Relaxed surfaces of Nb2GeC (P63/mmc)

Miller indices refer to the conventional cell with roughly a = 3.2 Å, c = 12.7 Å. A slab's termination, or an adsorbate's site, needn't be the most stable one. Unless it was free, the lattice is the bulk crystal's, which may come from another functional.

A (10-10) slab (8 C, 8 Ge and 16 Nb atoms), relaxed in r2SCAN+rVV10:
32
Lattice="3.2571 0 0 0 12.4139 0 0 0 27.0031" pbc="T T F"
Ge 1.629 9.31 7.379
Nb 0 7.461 8.484
Nb 0 11.159 8.484
C 1.629 6.236 9.228
C 1.629 12.385 9.228
Nb 0 1.056 10.244
Nb 0 5.151 10.244
Ge 0 9.31 10.258
Ge 1.629 3.103 10.939
Nb 1.629 7.425 11.203
Nb 1.629 11.195 11.203
C 0 6.223 12.102
C 0 12.398 12.102
Nb 1.629 1.173 13.021
Nb 1.629 5.034 13.021
Ge 1.629 9.31 13.096
Ge 0 3.103 13.907
Nb 0 7.38 13.982
Nb 0 11.241 13.982
C 1.629 0.016 14.901
C 1.629 6.191 14.901
Nb 0 1.218 15.8
Nb 0 4.988 15.8
Ge 0 9.31 16.064
Ge 1.629 3.103 16.745
Nb 1.629 7.263 16.759
Nb 1.629 11.358 16.759
C 0 0.029 17.775
C 0 6.178 17.775
Nb 1.629 1.254 18.519
Nb 1.629 4.952 18.519
Ge 0 3.103 19.624

A (10-11) slab (8 C, 8 Ge and 16 Nb atoms), relaxed in r2SCAN+rVV10 with the first 13 atoms held:
32
Lattice="3.2571 0 0 1.6285 12.7303 0 0 0 26.7278" pbc="T T F"
C 3.257 10.855 11.315
Ge 1.629 7.621 11.544
Nb 3.257 5.52 12.031
Nb 1.629 11.781 12.49
C 1.629 4.178 12.69
Nb 3.257 9.305 12.891
Nb 3.257 2.835 13.35
Ge 1.629 0.735 13.837
C 1.629 10.23 14.066
Ge 3.257 6.996 14.295
Nb 1.629 4.895 14.782
Nb 3.257 11.156 15.24
C 3.257 3.553 15.441
Nb 3.257 10.531 7.606
Ge 3.257 8.131 8.398
C 1.629 11.491 8.536
Nb 1.629 6.177 9.46
C 3.258 4.819 9.844
Nb 3.257 12.324 9.773
Nb 1.629 9.854 10.161
Nb 1.628 3.546 10.622
Ge 3.257 1.413 10.915
Nb 1.629 8.677 15.685
Nb 1.629 2.177 16.056
Ge 3.257 0.101 16.568
C 3.257 9.571 16.868
Ge 1.629 6.413 17.236
Nb 3.257 4.223 17.475
Nb 1.628 10.593 17.858
C 1.629 2.937 18.222
Nb 3.258 1.571 18.672
Ge 3.257 12.225 19.289

A (20-21) slab (16 C, 16 Ge and 32 Nb atoms), relaxed in r2SCAN+rVV10 with the first 28 atoms held:
64
Lattice="3.2571 0 0 1.6285 24.9875 0 0 0 27.8737" pbc="T T F"
Nb 1.629 22.983 11.594
Ge 1.629 8.508 11.842
C 3.257 17.865 11.959
Ge 3.257 2.235 12.076
Nb 1.629 12.747 12.324
Nb 3.257 6.474 12.557
C 3.257 24.032 12.66
Nb 1.629 16.603 12.762
Nb 3.257 10.33 12.995
Ge 1.629 20.842 13.243
C 1.629 5.212 13.36
Ge 3.257 14.569 13.477
Nb 3.257 0.094 13.725
Nb 3.257 18.808 13.959
C 1.629 11.379 14.061
Nb 3.257 3.95 14.163
Nb 3.257 22.664 14.397
Ge 3.257 8.19 14.645
C 1.629 17.547 14.762
Ge 1.629 1.916 14.878
Nb 3.257 12.429 15.126
Nb 1.629 6.155 15.36
C 1.629 23.714 15.462
Nb 3.257 16.285 15.565
Nb 1.629 10.011 15.798
Ge 3.257 20.524 16.046
C 3.257 4.894 16.163
Ge 1.629 14.251 16.28
Nb 3.257 10.941 7.619
Ge 1.629 21.515 7.677
C 1.629 12.008 8.431
Nb 3.257 19.515 8.509
Ge 3.257 8.637 8.664
Nb 3.257 23.27 8.937
C 1.629 18.211 9.091
Nb 3.257 12.97 9.572
C 1.629 24.417 9.809
Nb 1.629 6.814 9.944
Nb 3.257 17.027 9.992
Nb 1.629 10.56 10.22
C 3.257 5.494 10.487
Ge 1.629 14.924 10.495
Ge 3.257 21.182 10.46
Nb 1.629 0.365 10.966
Nb 1.629 19.17 11.189
C 3.257 11.662 11.262
Nb 1.629 4.314 11.397
Nb 3.257 24.798 16.498
Nb 1.629 18.45 16.708
Nb 1.629 3.594 16.928
C 3.257 11.022 16.898
Nb 1.629 22.41 17.15
Ge 1.629 7.936 17.617
C 3.257 17.285 17.629
Ge 3.257 1.599 17.654
Nb 1.629 12.141 17.773
Nb 3.257 5.783 18.11
Nb 1.629 15.97 18.207
C 3.257 23.355 18.294
C 1.629 4.589 18.993
Ge 3.257 13.945 18.995
Nb 1.629 24.499 19.166
Nb 3.257 3.279 19.595
Ge 1.629 1.276 20.422

A (10-12) slab (10 C, 10 Ge and 20 Nb atoms), relaxed in r2SCAN+rVV10:
40
Lattice="3.2571 0 0 0 13.6356 0 0 0 27.7263" pbc="T T F"
Nb 0 9.381 7.556
Ge 0 6.862 7.862
Nb 1.629 4.749 8.598
C 1.629 10.112 8.663
C 0 3.329 8.756
Ge 0 13.336 8.996
Nb 1.629 1.918 9.218
Nb 1.629 8.215 9.946
Nb 0 10.76 10.004
Ge 1.629 5.769 10.894
Nb 0 3.62 11.051
C 0 8.903 11.251
C 1.629 2.146 11.353
Ge 1.629 12.183 11.635
Nb 0 0.684 11.692
Nb 0 7.103 12.546
Nb 1.629 9.602 12.573
Nb 1.629 2.438 13.524
Ge 0 4.588 13.523
C 0 0.983 13.863
C 1.629 7.801 13.863
Ge 0 11.013 14.203
Nb 1.629 13.163 14.203
Nb 1.629 6 15.153
Nb 0 8.498 15.18
Nb 0 1.281 16.034
Ge 1.629 3.418 16.091
C 1.629 13.455 16.373
C 0 6.698 16.475
Nb 0 11.982 16.675
Ge 1.629 9.833 16.832
Nb 0 4.841 17.722
Nb 1.629 7.386 17.78
Nb 1.629 0.048 18.508
Ge 0 2.265 18.73
C 0 12.273 18.97
C 1.629 5.49 19.063
Nb 1.629 10.853 19.129
Ge 0 8.739 19.865
Nb 0 6.22 20.17
